Relaxed structures from a DFT study of an ordered monolayer of the thiol C10H5F17S (R-SH → RS* + H*, R = 1H,1H,2H,2H-perfluorodecyl, H* on a surface anion) on bare α-Al2O3(0001)

They can include metastable forms, forms that only their symmetry keeps from distorting, and reference structures, such as a clean host or a free molecule. Many lattices were held, and may come from another functional. Learned potentials proposed many of the starting structures, and made any amorphous part.

A slab (40 Al, 20 C, 34 F, 10 H, 60 O and 2 S atoms), relaxed in rev-vdW-DF2 with the first 25 atoms held:
166
Lattice="-9.881 7.7793 0 -2.6948 -7.7793 0 0 0 42" pbc="T T F"
Al -2.694 -7.779 1
Al -3.592 -3.111 1
Al -8.084 -1.556 1
Al -4.49 1.556 1
Al -8.982 3.112 1
O -5.887 -5.154 1.137
O -3.316 -4.77 1.137
O -7.807 -3.214 1.137
O -5.167 -2.522 1.137
O -2.294 -2.043 1.137
O -9.658 -0.966 1.137
O -6.786 -0.487 1.137
O -4.214 -0.102 1.137
O -1.574 0.59 1.137
O -11.277 1.069 1.137
O -8.705 1.453 1.137
O -6.065 2.146 1.137
O -10.557 3.702 1.137
O -7.684 4.181 1.137
O -9.604 6.121 1.137
Al -1.796 -5.186 2.002
Al -6.287 -3.63 2.002
Al -2.694 -0.518 2.002
Al -7.185 1.038 2.002
Al -8.084 5.705 2.002
Al -4.485 -5.708 2.306
Al -0.901 -2.588 2.303
Al -5.384 -1.044 2.301
Al -9.89 0.518 2.302
Al -6.285 3.637 2.297
O -2.898 -6.161 3.296
O -4.895 -4.106 3.303
O -2.073 -3.741 3.301
O -6.58 -2.161 3.319
O -3.81 -1.495 3.295
O -1.298 -1.001 3.299
O -11.059 -0.623 3.296
O -8.299 0.066 3.305
O -5.785 0.569 3.3
O -2.972 0.933 3.291
O -10.248 2.102 3.32
O -7.488 2.488 3.3
O -4.722 3.165 3.318
O -9.202 4.744 3.287
O -6.688 5.215 3.294
Al -3.578 -3.114 4.191
Al -8.121 -1.566 4.212
Al -4.454 1.538 4.202
Al -8.998 3.165 4.184
Al -9.877 7.772 4.21
Al -7.197 1.049 4.507
Al -6.274 -3.636 4.634
Al -2.667 -0.531 4.654
Al -11.68 2.566 4.653
Al -8.1 5.714 4.665
O -3.334 -4.576 5.502
O -7.794 -2.989 5.493
O -4.974 -2.617 5.514
O -2.497 -2.157 5.537
O -9.467 -1.087 5.5
O -4.211 0.096 5.489
O -1.381 0.495 5.497
O -11.439 0.943 5.516
O -3.402 2.509 5.515
O -10.363 3.57 5.495
O -7.876 4.034 5.488
O -9.626 6.319 5.494
O -6.974 -0.497 5.566
O -5.984 1.999 5.578
O -8.576 1.591 5.688
Al -5.39 -1.045 6.445
Al -6.275 3.679 6.438
Al -4.483 -5.735 6.542
Al -0.893 -2.574 6.574
Al -9.932 0.454 6.615
Al -3.57 -3.166 6.776
Al -4.457 1.513 6.836
Al -9.068 3.139 6.811
Al -9.882 7.759 6.813
Al -8.144 -1.615 6.878
Al -7.209 0.928 7.102
O -6.527 -2.019 7.633
O -5.629 0.405 7.629
O -6.593 5.045 7.644
O -3.082 -6.255 7.697
O -4.739 -4.198 7.7
O -2.079 -3.55 7.681
O -1.147 -1.104 7.664
O -11.076 -0.49 7.692
O -8.49 -0.073 7.706
O -2.952 1.111 7.691
O -10.139 1.995 7.697
O -7.471 2.619 7.718
O -4.934 3.056 7.651
O -9.361 4.64 7.681
O -3.937 -1.556 7.767
Al -1.808 -5.182 8.139
Al -6.34 -3.674 8.057
Al -8.106 5.68 8.339
Al -2.547 -0.431 8.395
H -4.511 -1.684 8.557
H -7.196 2.921 8.607
H -11.469 0.352 9.651
H -5.166 -5.453 9.974
F -6.565 -3.475 9.969
H -4.619 0.954 9.978
F -1.816 -5.072 10.075
H -9.203 -0.314 10.364
S -2.784 -0.553 10.609
S -7.977 5.515 10.578
C -11.215 0.424 10.724
F -9.585 2.19 10.7
C -3.892 0.897 10.804
C -3.053 2.175 10.901
C -10.077 -0.577 10.979
C -10.858 1.853 11.001
C -6.578 -4.366 11.171
H -12.123 0.16 11.29
F -5.19 3.168 11.381
F -6.893 -1.337 11.553
H -5.013 -5.713 11.714
F -1.096 -3.145 11.669
H -4.451 0.74 11.736
F -4.756 -3.063 11.844
H -9.781 -0.585 12.036
C -5.998 -3.431 12.272
C -11.212 2.397 12.419
F -2.692 -5.428 12.578
C -6.827 -2.154 12.649
C -10.698 3.84 12.737
F -9.349 3.765 12.931
F -8.085 -2.541 12.999
F -6.498 0.912 13.059
F -10.644 1.522 13.306
F -5.873 -4.197 13.405
F -10.003 6.422 13.41
F -4.896 -1.12 13.598
F -2.726 -2.91 13.725
C -6.222 -1.328 13.84
C -1.445 -3.277 14.009
F -8.249 -0.057 14.015
C -6.893 0.073 14.065
F -2.287 -0.286 14.405
C -10.521 5.773 14.492
F -7.854 2.604 14.845
F -5.643 2.839 14.782
F -1.468 -4.188 15.027
F -6.361 -2.054 14.99
C -1.514 -0.98 15.292
F -9.493 5.356 15.29
F -4.341 -5.649 15.421
F -12.143 0.419 15.408
C -6.508 0.722 15.447
C -6.682 2.278 15.464
F -5.204 0.44 15.734
C -0.669 0.046 16.125
F -2.33 -1.661 16.151
F -7.298 0.175 16.416
C -4.134 -6.426 16.506
F -6.642 4.264 16.76
C -6.709 2.92 16.889
F -2.633 1.051 17.067
F -0.263 -0.552 17.28
F -3.397 -5.727 17.397
F -7.848 2.606 17.54
F -5.65 2.498 17.618

A slab (40 Al, 20 C, 34 F, 10 H, 60 O and 2 S atoms), relaxed in rev-vdW-DF2 with the first 25 atoms held:
166
Lattice="-9.881 7.7793 0 -2.6948 -7.7793 0 0 0 42" pbc="T T F"
Al -2.694 -7.779 1
Al -3.592 -3.111 1
Al -8.084 -1.556 1
Al -4.49 1.556 1
Al -8.982 3.112 1
O -5.887 -5.154 1.137
O -3.316 -4.77 1.137
O -7.807 -3.214 1.137
O -5.167 -2.522 1.137
O -2.294 -2.043 1.137
O -9.658 -0.966 1.137
O -6.786 -0.487 1.137
O -4.214 -0.102 1.137
O -1.574 0.59 1.137
O -11.277 1.069 1.137
O -8.705 1.453 1.137
O -6.065 2.146 1.137
O -10.557 3.702 1.137
O -7.684 4.181 1.137
O -9.604 6.121 1.137
Al -1.796 -5.186 2.002
Al -6.287 -3.63 2.002
Al -2.694 -0.518 2.002
Al -7.185 1.038 2.002
Al -8.084 5.705 2.002
Al -4.488 -5.705 2.3
Al -5.391 -1.038 2.3
Al -9.879 0.52 2.303
Al -6.291 3.632 2.301
Al -10.777 5.187 2.302
O -2.911 -6.157 3.295
O -4.89 -4.114 3.301
O -2.079 -3.731 3.289
O -6.573 -2.183 3.299
O -3.817 -1.484 3.31
O -1.294 -0.997 3.303
O -11.061 -0.621 3.294
O -8.301 0.064 3.301
O -5.785 0.555 3.303
O -2.984 0.93 3.305
O -10.276 2.119 3.293
O -7.463 2.493 3.307
O -4.71 3.173 3.306
O -9.195 4.733 3.297
O -6.681 5.225 3.298
Al -3.582 -3.112 4.186
Al -8.087 -1.559 4.196
Al -12.568 0.003 4.191
Al -4.498 1.55 4.172
Al -8.983 3.117 4.202
Al -6.299 -3.639 4.622
Al -2.689 -0.526 4.643
Al -7.204 1.046 4.645
Al -11.657 2.597 4.624
Al -8.086 5.708 4.615
O -3.304 -4.545 5.488
O -7.799 -3.009 5.52
O -4.989 -2.65 5.499
O -2.494 -2.152 5.504
O -9.488 -1.075 5.517
O -6.952 -0.589 5.493
O -1.404 0.503 5.498
O -11.469 0.97 5.504
O -8.721 1.68 5.489
O -5.878 2.025 5.535
O -3.363 2.496 5.513
O -10.377 3.612 5.503
O -7.857 4.098 5.526
O -9.598 6.331 5.508
O -4.219 0.118 5.562
Al -4.433 -5.675 6.402
Al -5.397 -1.089 6.411
Al -0.913 -2.594 6.514
Al -9.884 0.543 6.518
Al -6.291 3.63 6.538
Al -4.513 1.583 6.749
Al -3.602 -3.101 6.808
Al -8.078 -1.522 6.8
Al -0.02 0.012 6.789
Al -8.981 3.107 6.802
O -1.144 -1.103 7.624
O -8.484 -0.001 7.63
O -3.122 -6.225 7.673
O -4.758 -4.252 7.673
O -2.101 -3.524 7.698
O -9.175 -2.659 7.706
O -6.542 -1.922 7.668
O -4.029 -1.541 7.674
O -11.078 -0.395 7.696
O -10.123 2.019 7.673
O -7.448 2.684 7.668
O -4.835 3.08 7.69
O -9.39 4.636 7.691
O -5.691 0.512 7.809
O -2.995 1.049 7.764
Al -8.078 5.714 7.806
Al -1.802 -5.178 8.076
Al -6.289 -3.563 8.065
Al -2.65 -0.721 8.346
Al -7.404 1.109 8.387
H -5.305 -0.03 8.534
H -2.774 1.633 8.521
H -0.366 0.079 9.643
H -5.29 2.572 9.635
F -11.559 2.646 10.046
F -6.252 -3.613 10.054
S -2.586 -0.432 10.558
C -0.823 0.097 10.642
S -7.467 0.914 10.616
H -4.048 -5.56 10.689
C -5.324 2.66 10.736
F -8.208 -2.734 10.759
H -7.385 3.341 10.756
C -7.403 -3.781 11.023
H -4.69 1.865 11.164
C -6.787 2.519 11.175
C -3.444 -6.285 11.258
C -2.04 -5.743 11.34
H -0.284 -0.623 11.27
F -9.903 4.291 11.341
F -10.986 1.088 11.55
F -5.401 -1.749 11.804
F -2.725 -3.578 11.985
H -3.853 -6.308 12.282
H -6.885 2.538 12.27
C -1.874 -4.575 12.364
C -6.722 -3.624 12.421
F -5.683 -4.512 12.465
C -10.313 3.793 12.546
F -8.196 5.827 12.647
C -6.227 -2.191 12.797
F -7.333 -1.4 12.875
F -9.478 2.781 12.923
F -1.128 -1.815 13.24
F -4.96 3.776 13.352
F -2.286 -5.073 13.575
F -3.627 -0.643 13.607
C -10.205 4.933 13.626
F -9.472 0.047 13.857
F -5.608 0.325 13.866
C -8.741 5.472 13.851
F -4.487 -3.011 14.249
C -5.46 -2.06 14.163
C -4.777 -0.651 14.339
F -12.103 -0.047 14.26
F -7.998 4.463 14.39
F -10.654 4.452 14.822
C -8.662 6.723 14.802
C -9.911 -0.496 15.026
F -3.559 1.786 14.997
F -6.35 -2.256 15.181
F -9.072 -1.507 15.397
F -2.099 0.269 15.704
C -4.414 -0.304 15.824
C -3.324 0.821 15.937
F -10.677 1.614 15.905
F -9.193 6.386 16.014
C -9.799 0.611 16.128
F -8.545 1.117 16.093
F -3.933 -1.421 16.444
F -5.546 0.103 16.468
C -3.268 1.532 17.327
F -4.855 -5.474 17.376
F -10.022 0.098 17.356
F -4.349 2.319 17.51
F -3.209 0.619 18.323
